Relaxed structures from a DFT study of interstitial H near the interface of Si3N4 on the polar faces of Al0.25Ga0.75N

They can include metastable forms and reference structures, such as a clean host or a free molecule. Learned potentials proposed many of the starting structures, and made any amorphous part.

A periodic cell (Al20Ga55H22N146Si50, charge +1), relaxed in r2SCAN:
293
Lattice="11.4786 0 0 -0.4415 11.4701 0 -0.3003 -0.2072 23.7841" pbc="T T T"
H 7.25 10.352 0.01
N 10.194 1.198 0.47
N 0.038 6.625 0.543
N 9.171 4.398 0.67
N 6.986 1.979 0.782
N 3.828 2.712 0.829
N 0.749 3.513 0.831
N 6.084 5.024 0.756
N 2.124 8.897 0.82
N 10.556 9.674 0.822
N 4.3 11.08 0.775
N 1.633 0.414 0.939
N 3.103 5.796 0.936
N 8.301 7.367 0.923
N 5.234 8.041 0.891
N 7.46 10.43 0.995
Ga 8.739 2.49 1.228
Al 0.401 1.674 1.344
Ga 1.8 7.047 1.339
Ga 10.138 7.848 1.323
Al 9.241 10.971 1.292
Ga 6.526 0.281 1.418
Ga 3.357 0.893 1.427
Ga 5.681 3.187 1.384
Ga 2.575 4.09 1.444
Ga 10.946 4.855 1.374
Ga 7.827 5.557 1.418
Al 4.764 6.266 1.433
Al 0.84 10.185 1.391
Ga 6.973 8.641 1.506
Ga 3.897 9.332 1.481
N 8.787 2.507 3.246
N 9.219 10.938 3.219
N 0.354 1.744 3.266
N 5.654 3.314 3.348
N 10.961 4.82 3.289
N 7.813 5.524 3.344
N 1.752 7.113 3.347
N 10.096 7.83 3.322
N 0.86 10.073 3.31
N 6.522 0.204 3.368
N 3.485 0.95 3.379
N 2.572 4.052 3.396
N 4.826 6.327 3.36
N 6.928 8.621 3.422
N 3.889 9.32 3.41
Ga 1.684 0.443 3.912
Ga 10.093 1.242 3.937
Ga 6.992 2.011 3.921
Ga 9.197 4.275 3.935
Al 3.05 5.821 3.907
Ga 0.01 6.561 3.908
Ga 8.268 7.32 3.898
Ga 10.548 9.679 3.88
Ga 3.898 2.748 3.979
Ga 0.808 3.501 3.956
Al 6.076 5.044 3.96
Al 5.203 8.078 3.999
Al 2.136 8.856 3.984
Ga 7.448 10.435 3.956
Ga 4.339 11.143 4.027
N 6.099 5.037 5.848
N 2.999 5.842 5.838
N 1.685 0.445 5.893
N 10.098 1.213 5.895
N 6.987 1.956 5.896
N 3.89 2.746 5.923
N 0.775 3.533 5.914
N 9.252 4.296 5.889
N -0.004 6.518 5.893
N 8.286 7.335 5.864
N 5.187 8.13 5.882
N 2.157 8.853 5.891
N 10.529 9.627 5.876
N 7.426 10.453 5.915
Ga 10.095 7.781 6.049
N 4.368 11.128 5.98
Al 6.545 0.215 6.528
Ga 8.758 2.491 6.508
Ga 5.663 3.253 6.529
Ga 2.57 4.048 6.518
Al 10.981 4.775 6.516
Ga 7.86 5.53 6.491
Ga 4.774 6.319 6.511
Al 1.739 7.097 6.483
Ga 6.959 8.655 6.497
Al 3.891 9.369 6.52
Ga 3.451 0.961 6.56
Ga 0.385 1.73 6.561
Ga 0.834 10.138 6.563
Ga 9.204 10.912 6.556
H 10.22 8.521 7.775
N 6.544 0.223 8.432
N 8.758 2.519 8.449
N 10.992 4.815 8.409
N 7.832 5.574 8.423
N 1.732 7.112 8.37
N 6.942 8.643 8.438
N 3.918 9.339 8.41
N 3.429 1.012 8.522
N 0.419 1.713 8.532
N 5.635 3.295 8.485
N 2.612 4.017 8.479
N 4.831 6.326 8.47
N 0.84 10.206 8.542
N 9.225 10.922 8.512
N 10.116 7.986 8.636
Ga 9.201 4.327 9.033
Ga -0.003 6.604 9.033
Ga 8.274 7.375 9.028
Al 5.216 8.102 9.031
Ga 10.084 1.262 9.119
Ga 6.98 2.009 9.095
Al 3.903 2.769 9.103
Ga 0.847 3.529 9.138
Al 6.107 5.041 9.052
Ga 3.029 5.821 9.092
Ga 2.158 8.872 9.129
Ga 7.431 10.424 9.102
Ga 4.314 11.144 9.069
Al 1.733 0.477 9.178
Ga 10.594 9.835 9.365
N 6.131 5.013 10.941
N -0.018 6.659 10.947
N 8.347 7.393 10.926
N 5.214 8.099 10.915
N 3.905 2.778 11
N 9.195 4.327 10.951
N 2.964 5.855 11.035
N 4.266 11.059 11.007
N 1.691 0.467 11.098
N 10.067 1.309 11.061
N 7.04 1.992 11.062
N 0.818 3.509 11.131
N 2.18 8.821 11.09
N 7.438 10.423 11.058
N 10.564 9.794 11.308
Ga 10.967 4.879 11.536
Ga 6.464 0.181 11.598
Al 8.784 2.594 11.585
Ga 5.671 3.241 11.638
Ga 7.86 5.631 11.593
Ga 4.785 6.283 11.562
Ga 10.099 7.913 11.626
Ga 6.983 8.609 11.577
Al 3.934 9.278 11.617
Ga 3.481 0.984 11.716
Al 0.353 1.719 11.661
Al 1.672 7.083 11.686
Ga 2.606 4.069 11.789
Ga 9.114 11.061 11.822
Ga 0.97 10.141 11.922
H 0.226 1.508 13.235
H 3.707 1.129 13.291
N 6.097 0.022 13.427
N 8.941 2.953 13.39
N 10.795 5.207 13.457
N 8.074 5.776 13.503
N 5.008 6.117 13.455
N 9.992 7.819 13.508
N 6.981 8.287 13.455
N 1.393 7.162 13.552
N 4.061 8.701 13.56
N 5.578 3.151 13.726
N 2.953 4.284 13.658
N 9.024 0.004 13.817
N 1.586 9.842 13.831
H 6.55 3.403 13.944
H -0.016 4.537 13.877
Si 9.148 4.573 13.943
Si 8.394 7.42 14.018
H 4.262 9.633 13.961
Si -0.211 6.845 14.128
Si 5.489 7.624 14.05
Si 4.556 4.664 14.216
H 0.444 2.653 14.299
Si 2.388 8.347 14.327
H 9.324 10.982 14.377
Si 5.607 1.354 14.459
Si 6.955 11.193 14.496
Si 8.837 1.736 14.579
N 0.551 3.396 15.003
Si 2.173 3.904 15.122
Si 0.896 10.61 15.122
N 7.261 1.394 15.155
N 1.523 0.812 15.38
N 10.668 10.652 15.536
N 9.203 4.325 15.608
N 3.373 2.743 15.706
N 8.463 7.86 15.721
N 4.658 0.469 15.772
N 10.096 1.843 15.774
N 5.687 7.659 15.76
N 6.586 10.181 15.792
N 4.71 4.842 15.947
N -0.383 6.795 15.876
Si 10.619 3.463 16.033
N 2.806 8.049 16.012
Si -0.102 0.812 16.144
Si 3.023 1.183 16.145
H 9.038 5.114 16.219
N 1.95 5.258 16.247
Si 7.034 8.592 16.302
Si 4.54 3.35 16.842
Si 9.804 7.587 16.756
Si 4.37 7.932 16.755
N 1.281 10.025 16.757
Si 5.266 10.867 16.784
H 6.429 2.075 16.933
Si 0.501 5.754 17.011
Si 3.442 5.398 17.056
Si -0.371 10.2 17.158
N 4.242 9.579 17.391
N 11.076 4.212 17.474
Si 2.506 9.168 17.459
N 5.697 2.371 17.585
H 6.808 6.047 17.694
N 2.593 1.355 17.791
N 10.297 8.917 17.8
N -0.148 0.318 17.866
N 9.397 6.434 17.945
N 6.853 0.122 18.035
N 4.053 6.704 17.956
N 7.081 8.768 18.013
N 3.492 4.008 18.056
H 2.035 0.618 18.195
N 0.605 6.747 18.448
H 8.744 2.14 18.505
Si 7.925 5.992 18.65
Si 7.37 10.36 18.741
Si 2.667 2.736 18.792
Si 10.06 3.886 18.911
Si 5.916 1.277 19.012
N 9.639 2.206 18.984
N 8.352 4.428 19.196
Si 10.565 6.511 19.229
N 2.106 8.849 19.195
Si 10.356 0.684 19.278
N 8.976 10.67 19.367
Si 10.109 9.296 19.503
Si 6.498 8.124 19.575
Si 4.272 6.279 19.678
N 4.978 -0.063 19.814
N 1.292 3.028 19.822
Si 1.605 7.268 19.798
N 10.926 4.978 19.939
N 3.804 2.305 19.982
N 5.423 4.904 20.021
N 2.563 5.859 20.134
N 7.495 6.861 20.105
N 4.891 7.924 20.13
N 6.396 2.476 20.234
N 9.899 7.77 20.178
N 6.638 9.752 20.178
Si 7.106 4.044 20.29
N 2.14 0.317 20.364
Si 1.715 10.063 20.439
Si 1.124 4.654 20.468
N -0.03 9.886 20.461
Si 3.772 0.743 20.649
Si 4.89 3.371 20.609
Si 4.78 9.735 20.659
Si 1.125 1.595 20.903
N 10.985 0.934 20.997
H -0.389 10.701 20.974
Si 8.69 7.372 21.324
N 0.704 7.37 21.423
H 0.163 8.235 21.38
N 3.135 9.874 21.536
Si 7.26 10.089 21.774
N 8.365 0.28 22.012
N 7.344 4.322 22.031
N 0.773 4.828 22.186
N 9.543 6.028 22.221
N 8.205 8.742 22.189
H 7.557 0.831 22.325
N 4.069 0.942 22.33
N 4.502 3.648 22.266
N 5.53 10.146 22.267
Si 9.804 1.255 22.361
N 1.664 2.293 22.392
N 10.105 3.034 22.373
H 5.464 6.146 22.391
Si -0.167 6.24 22.493
Si 8.954 4.401 22.677
Si 5.758 4.753 22.783
Si 4.047 10.828 22.806
Si 3.418 2.412 22.89
Si 0.368 3.345 22.888
H 1.904 8.679 23.582
H 10.195 9.432 23.581
H 7.958 7.324 23.694
H 4.954 7.892 23.653

A periodic cell (Al20Ga55H22N146Si50, charge +1), relaxed in r2SCAN:
293
Lattice="11.4786 0 0 -0.4415 11.4701 0 -0.3003 -0.2072 23.7841" pbc="T T T"
H 7.264 10.329 0.017
N 10.194 1.208 0.472
N 0.04 6.637 0.538
N 9.173 4.415 0.677
N 6.986 1.99 0.779
N 3.829 2.722 0.831
N 0.747 3.529 0.835
N 6.087 5.035 0.763
N 2.124 8.904 0.831
N 10.559 9.687 0.814
N 4.301 11.085 0.774
N 1.634 0.423 0.943
N 3.099 5.813 0.947
N 8.301 7.377 0.913
N 5.24 8.049 0.902
N 7.464 10.431 1.002
Ga 8.738 2.508 1.222
Al 0.404 1.687 1.34
Ga 10.138 7.862 1.317
Al 9.246 10.977 1.298
Ga 6.529 0.287 1.408
Ga 3.359 0.901 1.426
Ga 5.683 3.199 1.386
Ga 2.575 4.103 1.446
Ga 10.95 4.88 1.391
Ga 7.832 5.579 1.435
Al 4.762 6.276 1.44
Ga 1.788 7.056 1.364
Al 0.839 10.193 1.397
Ga 6.983 8.637 1.527
Ga 3.899 9.336 1.485
N 8.783 2.531 3.24
N 9.224 10.948 3.227
N 0.361 1.766 3.26
N 5.658 3.331 3.35
N 10.962 4.855 3.308
N 10.1 7.849 3.285
N 0.86 10.082 3.314
N 6.518 0.218 3.36
N 3.488 0.963 3.377
N 2.574 4.064 3.398
N 7.823 5.559 3.364
N 4.823 6.337 3.366
N 1.733 7.12 3.368
N 6.944 8.619 3.441
N 3.894 9.327 3.414
Ga 1.683 0.452 3.899
Ga 10.096 1.268 3.898
Ga 6.991 2.024 3.912
Ga 9.198 4.299 3.937
Al 3.041 5.837 3.91
Ga 10.55 9.653 3.902
Ga 7.438 10.441 3.934
Ga 3.9 2.763 3.975
Ga 0.805 3.53 3.951
Al 6.085 5.066 3.963
Ga -0.034 6.617 3.98
Ga 8.33 7.352 3.965
Al 5.212 8.084 4.002
Al 2.135 8.862 3.986
Ga 4.337 11.151 4.02
N 2.997 5.851 5.843
N 1.691 0.465 5.883
N 10.102 1.271 5.865
N 6.984 1.966 5.892
N 3.894 2.758 5.922
N 0.775 3.555 5.913
N 9.249 4.313 5.896
N 6.107 5.052 5.853
N -0.033 6.569 5.941
N 8.338 7.375 5.913
N 5.191 8.137 5.886
N 2.16 8.86 5.894
N 10.531 9.67 5.871
N 7.411 10.469 5.901
N 4.364 11.136 5.977
Ga 9.202 10.974 6.385
Al 6.535 0.226 6.514
Ga 3.453 0.973 6.55
Ga 0.396 1.752 6.532
Ga 8.749 2.519 6.489
Ga 5.666 3.269 6.522
Ga 2.571 4.06 6.511
Al 10.981 4.809 6.511
Ga 7.871 5.569 6.487
Ga 4.772 6.324 6.508
Al 1.723 7.101 6.484
Ga 10.119 7.882 6.518
Ga 6.97 8.65 6.489
Al 3.892 9.373 6.513
Ga 0.833 10.153 6.536
H 9.133 9.816 8.139
N 6.512 0.229 8.426
N 8.76 2.469 8.44
N 10.989 4.787 8.411
N 7.831 5.552 8.428
N 1.726 7.096 8.378
N 6.947 8.63 8.445
N 3.932 9.331 8.406
N 9.163 10.801 8.444
N 3.419 1.01 8.517
N 0.411 1.681 8.512
N 5.633 3.288 8.484
N 2.607 4.003 8.477
N 4.826 6.313 8.47
N 10.113 7.946 8.482
N 0.878 10.195 8.522
Ga 9.199 4.307 9.024
Al 6.106 5.034 9.049
Ga -0.035 6.594 9.023
Ga 8.315 7.354 9.025
Al 5.219 8.081 9.026
Ga 10.112 1.277 9.112
Ga 6.968 2.004 9.094
Al 3.9 2.761 9.1
Ga 0.845 3.519 9.131
Ga 3.021 5.81 9.089
Ga 2.185 8.844 9.116
Ga 7.308 10.414 9.134
Ga 4.287 11.139 9.067
Al 1.733 0.459 9.172
Ga 10.715 9.641 9.319
N 9.194 4.301 10.943
N 6.128 4.997 10.941
N -0.019 6.636 10.944
N 8.344 7.375 10.927
N 5.21 8.083 10.912
N 10.06 1.265 11.028
N 3.903 2.762 10.998
N 2.962 5.835 11.034
N 4.259 11.047 11.005
N 1.684 0.445 11.09
N 7.036 1.977 11.06
N 0.813 3.481 11.127
N 2.182 8.802 11.082
N 7.418 10.408 11.063
N 10.57 9.745 11.258
Ga 10.966 4.857 11.529
Ga 6.449 0.175 11.61
Al 8.78 2.571 11.576
Ga 5.666 3.229 11.639
Ga 7.857 5.61 11.587
Ga 4.78 6.267 11.56
Ga 10.095 7.874 11.626
Ga 6.977 8.58 11.576
Al 3.932 9.263 11.615
Ga 3.471 0.97 11.718
Al 0.351 1.692 11.655
Al 1.67 7.064 11.681
Ga 2.604 4.052 11.788
Ga 9.118 11.014 11.789
Ga 0.973 10.118 11.913
H 0.193 1.476 13.224
H 3.674 1.11 13.288
N 6.09 0.015 13.434
N 8.955 2.934 13.376
N 10.797 5.194 13.45
N 8.076 5.759 13.496
N 5.007 6.107 13.453
N 1.392 7.151 13.548
N 9.99 7.808 13.507
N 6.979 8.273 13.454
N 4.059 8.69 13.557
N 5.578 3.139 13.73
N 2.952 4.274 13.656
N 9.028 -0.016 13.798
N 1.582 9.83 13.823
H 6.55 3.396 13.943
H -0.013 4.526 13.873
Si 9.152 4.556 13.934
Si 8.392 7.405 14.018
H 4.261 9.622 13.958
Si -0.211 6.834 14.127
Si 5.487 7.614 14.051
Si 4.554 4.655 14.217
H 0.448 2.641 14.303
Si 2.386 8.336 14.324
H 9.327 10.963 14.361
Si 5.62 1.349 14.472
Si 6.959 11.179 14.491
Si 8.85 1.72 14.568
N 0.552 3.388 15
N 7.276 1.382 15.149
Si 2.174 3.897 15.123
Si 0.898 10.603 15.117
N 1.528 0.805 15.375
N 10.671 10.646 15.53
N 9.202 4.309 15.6
N 3.375 2.739 15.706
N 8.461 7.849 15.719
N 4.664 0.468 15.776
N 10.102 1.832 15.766
N 5.687 7.653 15.758
N 6.59 10.174 15.791
N 4.708 4.839 15.945
N -0.385 6.786 15.872
Si 10.62 3.454 16.032
N 2.806 8.043 16.008
Si -0.097 0.804 16.141
Si 3.025 1.179 16.146
H 9.028 5.098 16.209
N 1.949 5.253 16.245
Si 7.034 8.585 16.303
Si 4.54 3.348 16.844
Si 9.804 7.579 16.755
Si 4.37 7.927 16.754
N 1.282 10.017 16.751
Si 5.27 10.863 16.787
H 6.437 2.079 16.94
Si 0.5 5.748 17.011
Si 3.44 5.396 17.056
Si -0.37 10.194 17.154
N 4.242 9.576 17.386
N 11.075 4.206 17.471
Si 2.507 9.164 17.459
N 5.7 2.373 17.587
H 6.81 6.044 17.695
N 2.591 1.353 17.79
N 10.295 8.913 17.795
N -0.146 0.312 17.862
N 9.398 6.428 17.945
N 6.852 0.121 18.035
N 4.052 6.702 17.955
N 7.081 8.766 18.013
N 3.49 4.006 18.054
H 2.035 0.615 18.196
N 0.606 6.746 18.444
H 8.74 2.138 18.511
Si 7.926 5.989 18.653
Si 7.37 10.36 18.74
Si 2.668 2.734 18.794
Si 10.06 3.884 18.911
Si 5.914 1.278 19.016
N 9.642 2.203 18.977
N 8.354 4.425 19.199
Si 10.567 6.51 19.229
N 2.105 8.849 19.192
Si 10.359 0.683 19.277
N 8.977 10.67 19.362
Si 10.108 9.295 19.5
Si 6.499 8.124 19.577
Si 4.272 6.278 19.679
N 4.976 -0.063 19.813
N 1.294 3.028 19.824
Si 1.605 7.268 19.797
N 10.928 4.976 19.935
N 3.81 2.304 19.979
N 5.424 4.904 20.02
N 2.563 5.859 20.132
N 7.497 6.861 20.105
N 4.891 7.924 20.129
N 6.399 2.477 20.238
N 9.9 7.77 20.173
N 6.638 9.754 20.177
Si 7.109 4.045 20.296
N 2.138 0.32 20.365
Si 1.715 10.065 20.438
Si 1.125 4.655 20.47
N -0.03 9.889 20.455
Si 4.892 3.372 20.613
Si 3.771 0.744 20.651
Si 4.779 9.736 20.66
Si 1.124 1.597 20.908
N 10.984 0.937 20.997
H -0.391 10.702 20.97
Si 8.694 7.375 21.324
N 0.706 7.372 21.417
H 0.164 8.236 21.374
N 3.135 9.879 21.533
Si 7.26 10.095 21.774
N 8.365 0.285 22.012
N 7.345 4.327 22.035
N 0.775 4.833 22.185
N 9.546 6.033 22.218
N 8.207 8.749 22.181
H 7.557 0.835 22.329
N 4.068 0.946 22.331
N 4.504 3.653 22.268
N 5.529 10.149 22.266
Si 9.803 1.261 22.364
N 1.662 2.298 22.396
N 10.104 3.041 22.376
H 5.466 6.15 22.391
Si -0.163 6.246 22.497
Si 8.955 4.41 22.684
Si 5.761 4.759 22.79
Si 4.046 10.831 22.807
Si 3.419 2.418 22.893
Si 0.366 3.354 22.893
H 1.901 8.675 23.593
H 10.204 9.456 23.573
H 7.945 7.331 23.685
H 4.969 7.901 23.665

A periodic cell (Al20Ga55H22N146Si50, net moment 1 μB), relaxed in r2SCAN:
293
Lattice="11.4786 0 0 -0.4415 11.4701 0 -0.3003 -0.2072 23.7841" pbc="T T T"
H 7.27 10.312 0.015
N 10.198 1.198 0.464
N 0.042 6.634 0.531
N 9.172 4.409 0.674
N 6.987 1.981 0.769
N 3.828 2.716 0.827
N 0.746 3.522 0.832
N 6.088 5.028 0.762
N 2.123 8.899 0.829
N 10.56 9.68 0.812
N 4.302 11.081 0.77
N 1.633 0.417 0.935
N 3.099 5.806 0.936
N 8.301 7.372 0.915
N 5.242 8.043 0.901
N 7.466 10.422 0.999
Ga 8.739 2.496 1.234
Al 0.401 1.679 1.344
Ga 10.14 7.856 1.327
Al 9.248 10.969 1.303
Ga 6.535 0.28 1.415
Ga 3.357 0.894 1.428
Ga 5.686 3.187 1.387
Ga 2.574 4.098 1.447
Ga 10.949 4.875 1.394
Ga 7.835 5.572 1.44
Al 4.761 6.27 1.438
Ga 1.789 7.05 1.364
Al 0.836 10.188 1.401
Ga 6.984 8.632 1.538
Ga 3.898 9.332 1.483
N 8.787 2.515 3.244
N 9.227 10.937 3.224
N 0.356 1.755 3.261
N 5.659 3.319 3.346
N 10.964 4.846 3.308
N 10.1 7.841 3.292
N 0.857 10.076 3.314
N 6.526 0.206 3.363
N 3.489 0.954 3.373
N 2.572 4.056 3.395
N 7.821 5.547 3.367
N 4.821 6.328 3.36
N 1.735 7.112 3.365
N 3.893 9.322 3.409
N 6.944 8.612 3.451
Ga 1.682 0.447 3.906
Ga 10.096 1.243 3.932
Ga 6.997 2.014 3.922
Ga 9.203 4.283 3.941
Al 3.04 5.827 3.91
Ga 10.545 9.65 3.923
Ga 3.899 2.753 3.974
Ga 0.802 3.516 3.958
Al 6.08 5.053 3.958
Ga -0.032 6.607 3.983
Ga 8.33 7.342 3.971
Al 5.207 8.077 3.999
Al 2.134 8.857 3.982
Ga 7.456 10.438 3.958
Ga 4.343 11.145 4.022
N 6.096 5.035 5.846
N 3 5.84 5.839
N 1.694 0.464 5.88
N 10.098 1.225 5.889
N 6.987 1.956 5.898
N 3.891 2.749 5.919
N 0.774 3.544 5.917
N 9.254 4.298 5.9
N -0.028 6.561 5.947
N 8.326 7.355 5.931
N 5.178 8.128 5.882
N 2.162 8.854 5.886
N 10.536 9.644 5.886
N 7.423 10.456 5.918
N 4.37 11.131 5.977
Al 6.547 0.214 6.526
Ga 8.762 2.494 6.506
Ga 5.663 3.248 6.519
Ga 2.569 4.049 6.514
Al 10.984 4.801 6.514
Ga 7.863 5.536 6.463
Ga 4.772 6.316 6.503
Al 1.734 7.097 6.475
Ga 10.106 7.865 6.506
Ga 6.958 8.652 6.47
Al 3.885 9.374 6.508
Ga 0.837 10.153 6.536
Ga 9.213 10.916 6.538
Ga 3.453 0.965 6.553
Ga 0.385 1.737 6.551
N 6.542 0.213 8.434
N 10.998 4.795 8.417
N 7.777 5.474 8.411
N 1.792 7.098 8.369
N 6.867 8.66 8.428
N 3.899 9.352 8.401
N 3.432 1.009 8.521
N 0.421 1.701 8.53
N 8.758 2.506 8.454
N 5.613 3.253 8.483
N 2.615 4.006 8.483
N 4.845 6.315 8.476
N 10.35 7.987 8.464
N 0.891 10.232 8.512
N 9.218 10.914 8.497
Ga 9.213 4.302 9.036
Ga 0.086 6.554 9.031
Al 5.144 8.112 9.027
Ga 10.088 1.245 9.112
Ga 6.983 1.992 9.092
Al 3.891 2.747 9.105
Ga 0.848 3.508 9.135
Al 6.055 4.97 9.052
Ga 3.046 5.801 9.093
Ga 7.864 7.222 9.072
H 9.644 7.725 9.147
Ga 2.152 8.873 9.117
Ga 7.436 10.423 9.097
Ga 4.313 11.146 9.066
Al 1.741 0.479 9.172
Ga 10.634 9.804 9.218
N 6.123 4.998 10.943
N -0.007 6.637 10.947
N 8.331 7.374 10.893
N 5.207 8.091 10.914
N 3.903 2.766 11.006
N 9.196 4.314 10.956
N 2.967 5.841 11.04
N 4.264 11.051 11.009
N 1.694 0.461 11.1
N 10.071 1.298 11.059
N 7.04 1.983 11.066
N 0.821 3.496 11.136
N 2.183 8.807 11.085
N 7.435 10.416 11.054
N 10.571 9.765 11.218
Ga 10.972 4.862 11.534
Ga 6.464 0.173 11.596
Al 8.787 2.576 11.585
Ga 5.667 3.222 11.643
Ga 7.856 5.596 11.604
Ga 4.781 6.273 11.563
Ga 10.117 7.91 11.595
Ga 6.972 8.62 11.581
Al 3.926 9.275 11.618
Ga 3.48 0.973 11.72
Al 0.354 1.708 11.66
Al 1.678 7.073 11.686
Ga 2.604 4.056 11.789
Ga 9.136 11.032 11.782
Ga 0.956 10.126 11.889
H 0.232 1.522 13.239
H 3.738 1.133 13.299
N 6.094 0.012 13.427
N 8.939 2.947 13.392
N 6.977 8.275 13.449
N 10.793 5.202 13.458
N 8.074 5.77 13.504
N 5.008 6.11 13.456
N 9.986 7.811 13.48
N 1.392 7.156 13.552
N 4.06 8.694 13.562
N 5.573 3.146 13.73
N 2.95 4.28 13.661
N 9.017 0.006 13.823
N 1.585 9.835 13.827
H 6.545 3.393 13.95
H -0.017 4.536 13.88
Si 9.149 4.565 13.944
Si 8.394 7.416 14.01
H 4.262 9.627 13.961
Si -0.215 6.842 14.118
Si 5.485 7.617 14.05
Si 4.553 4.657 14.216
H 0.442 2.653 14.295
Si 2.384 8.345 14.326
H 9.318 10.98 14.371
Si 5.592 1.345 14.452
Si 6.953 11.195 14.497
Si 8.832 1.728 14.578
N 0.549 3.392 15.004
Si 2.171 3.901 15.123
Si 0.897 10.607 15.116
N 7.25 1.394 15.153
N 1.522 0.809 15.377
N 10.67 10.648 15.534
N 9.201 4.322 15.61
N 3.369 2.74 15.708
N 8.465 7.864 15.711
N 4.652 0.462 15.774
N 10.093 1.84 15.775
N 5.689 7.656 15.759
N 6.582 10.178 15.79
N 4.707 4.84 15.946
N -0.386 6.798 15.867
Si 10.617 3.46 16.033
N 2.807 8.045 16.012
Si -0.103 0.81 16.139
Si 3.019 1.18 16.146
H 9.041 5.114 16.219
N 1.948 5.258 16.246
Si 7.034 8.593 16.299
Si 4.538 3.348 16.841
Si 9.804 7.589 16.752
Si 4.371 7.929 16.754
N 1.284 10.025 16.755
Si 5.264 10.865 16.784
H 6.423 2.07 16.925
Si 0.498 5.756 17.006
Si 3.441 5.397 17.055
Si -0.368 10.201 17.156
N 4.243 9.575 17.39
N 11.074 4.214 17.47
Si 2.507 9.166 17.458
N 5.696 2.369 17.581
H 6.811 6.047 17.69
N 2.59 1.355 17.791
N 10.296 8.919 17.795
N -0.147 0.318 17.862
N 9.397 6.436 17.941
N 6.851 0.123 18.032
N 4.054 6.703 17.954
N 7.083 8.768 18.01
N 3.489 4.007 18.053
H 2.038 0.616 18.2
N 0.604 6.751 18.441
H 8.743 2.143 18.5
Si 7.926 5.994 18.649
Si 7.37 10.362 18.737
Si 2.666 2.736 18.793
Si 10.06 3.889 18.909
Si 5.915 1.28 19.01
N 9.64 2.208 18.974
N 8.353 4.429 19.194
Si 10.566 6.515 19.226
N 2.105 8.85 19.191
Si 10.359 0.688 19.277
N 8.976 10.674 19.36
Si 10.107 9.299 19.5
Si 6.5 8.127 19.575
Si 4.273 6.279 19.678
N 4.975 -0.06 19.808
N 1.291 3.03 19.819
Si 1.604 7.269 19.795
N 10.927 4.981 19.932
N 3.806 2.307 19.979
N 5.423 4.905 20.015
N 2.563 5.86 20.128
N 7.497 6.863 20.101
N 4.892 7.925 20.126
N 6.397 2.48 20.23
N 9.897 7.773 20.171
N 6.637 9.756 20.173
Si 7.108 4.047 20.293
N 2.139 0.32 20.362
Si 1.715 10.066 20.436
Si 1.123 4.655 20.469
N -0.031 9.89 20.453
Si 3.771 0.745 20.649
Si 4.892 3.374 20.61
Si 4.779 9.739 20.657
Si 1.123 1.598 20.905
N 10.984 0.938 20.991
H -0.39 10.706 20.967
Si 8.693 7.375 21.324
N 0.704 7.37 21.411
H 0.164 8.235 21.372
N 3.135 9.88 21.529
Si 7.258 10.098 21.772
N 8.363 0.287 22.008
N 7.345 4.325 22.03
N 0.772 4.83 22.181
N 9.545 6.031 22.213
N 8.204 8.75 22.174
H 7.559 0.834 22.341
N 4.069 0.945 22.327
N 4.504 3.652 22.265
N 5.528 10.15 22.259
Si 9.806 1.255 22.372
N 1.664 2.298 22.39
N 10.105 3.038 22.371
H 5.47 6.143 22.389
Si -0.163 6.245 22.499
Si 8.955 4.406 22.685
Si 5.763 4.754 22.794
Si 4.046 10.831 22.808
Si 3.419 2.416 22.892
Si 0.365 3.351 22.893
H 1.897 8.672 23.591
H 10.206 9.448 23.572
H 7.943 7.323 23.688
H 4.974 7.897 23.664
